Relaxed structures: NiZnC6N6

In NiZnC6N6, every Zn atom was replaced by Cd or Hg. Each began in the structure of NiZnC6N6, and the atoms and the lattice relaxed within its symmetry.

NiZnC6N6 (Fm-3m), relaxed in PBEsol (Quantum ESPRESSO):
{"group": "Fm-3m", "cell": {"a": 10.248}, "sites": [["C", "24e", 0, 0, 0.3191], ["N", "24e", 0, 0, 0.2056], ["Ni", "4b", 0, 0, 0.5], ["Zn", "4a", 0, 0, 0]]}

NiZnC6N6 (Fm-3m), relaxed in SG4 (VASP):
{"group": "Fm-3m", "cell": {"a": 10.254}, "sites": [["C", "24e", 0, 0, 0.3193], ["N", "24e", 0, 0, 0.2062], ["Ni", "4b", 0, 0, 0.5], ["Zn", "4a", 0, 0, 0]]}

NiZnC6N6 (Fm-3m), relaxed in AM05+U (VASP):
{"group": "Fm-3m", "cell": {"a": 10.163}, "sites": [["C", "24e", 0, 0, 0.3196], ["N", "24e", 0, 0, 0.2052], ["Ni", "4b", 0, 0, 0.5], ["Zn", "4a", 0, 0, 0]]}

NiCdC6N6 (Fm-3m), relaxed in PBEsol (Quantum ESPRESSO):
{"group": "Fm-3m", "cell": {"a": 10.656}, "sites": [["C", "24e", 0, 0, 0.326], ["Cd", "4a", 0, 0, 0], ["N", "24e", 0, 0, 0.2168], ["Ni", "4b", 0, 0, 0.5]]}

NiCdC6N6 (Fm-3m), relaxed in SG4 (VASP):
{"group": "Fm-3m", "cell": {"a": 10.664}, "sites": [["C", "24e", 0, 0, 0.3262], ["Cd", "4a", 0, 0, 0], ["N", "24e", 0, 0, 0.2174], ["Ni", "4b", 0, 0, 0.5]]}

NiCdC6N6 (Fm-3m), relaxed in r2SCAN (VASP):
{"group": "Fm-3m", "cell": {"a": 10.705}, "sites": [["C", "24e", 0, 0, 0.3256], ["Cd", "4a", 0, 0, 0], ["N", "24e", 0, 0, 0.2175], ["Ni", "4b", 0, 0, 0.5]]}

NiCdC6N6 (Fm-3m), relaxed in HSE06 (VASP):
{"group": "Fm-3m", "cell": {"a": 10.707}, "sites": [["C", "24e", 0, 0, 0.3261], ["Cd", "4a", 0, 0, 0], ["N", "24e", 0, 0, 0.2185], ["Ni", "4b", 0, 0, 0.5]]}

NiHgC6N6 (Fm-3m), relaxed in SG4 (VASP):
{"group": "Fm-3m", "cell": {"a": 10.752}, "sites": [["C", "24e", 0, 0, 0.3275], ["Hg", "4a", 0, 0, 0], ["N", "24e", 0, 0, 0.2196], ["Ni", "4b", 0, 0, 0.5]]}

NiHgC6N6 (Fm-3m), relaxed in r2SCAN (VASP):
{"group": "Fm-3m", "cell": {"a": 10.801}, "sites": [["C", "24e", 0, 0, 0.327], ["Hg", "4a", 0, 0, 0], ["N", "24e", 0, 0, 0.2198], ["Ni", "4b", 0, 0, 0.5]]}

NiHgC6N6 (Fm-3m), relaxed in HSE06 (VASP):
{"group": "Fm-3m", "cell": {"a": 10.796}, "sites": [["C", "24e", 0, 0, 0.3275], ["Hg", "4a", 0, 0, 0], ["N", "24e", 0, 0, 0.2207], ["Ni", "4b", 0, 0, 0.5]]}

NiHgC6N6 (Fm-3m), held on the lattice of NiZnC6N6, relaxed in PBEsol (Quantum ESPRESSO):
{"group": "Fm-3m", "cell": {"a": 10.248}, "sites": [["C", "24e", 0, 0, 0.3261], ["Hg", "4a", 0, 0, 0], ["N", "24e", 0, 0, 0.2137], ["Ni", "4b", 0, 0, 0.5]]}

NiHgC6N6 (Fm-3m), held on the lattice of NiZnC6N6, relaxed in SG4 (VASP):
{"group": "Fm-3m", "cell": {"a": 10.255}, "sites": [["C", "24e", 0, 0, 0.3262], ["Hg", "4a", 0, 0, 0], ["N", "24e", 0, 0, 0.2142], ["Ni", "4b", 0, 0, 0.5]]}

NiHgC6N6 (Fm-3m), held on the lattice of NiZnC6N6, relaxed in r2SCAN (VASP):
{"group": "Fm-3m", "cell": {"a": 10.285}, "sites": [["C", "24e", 0, 0, 0.3258], ["Hg", "4a", 0, 0, 0], ["N", "24e", 0, 0, 0.2144], ["Ni", "4b", 0, 0, 0.5]]}

NiHgC6N6 (Fm-3m), held on the lattice of NiZnC6N6, relaxed in HSE06 (VASP):
{"group": "Fm-3m", "cell": {"a": 10.305}, "sites": [["C", "24e", 0, 0, 0.3263], ["Hg", "4a", 0, 0, 0], ["N", "24e", 0, 0, 0.2155], ["Ni", "4b", 0, 0, 0.5]]}
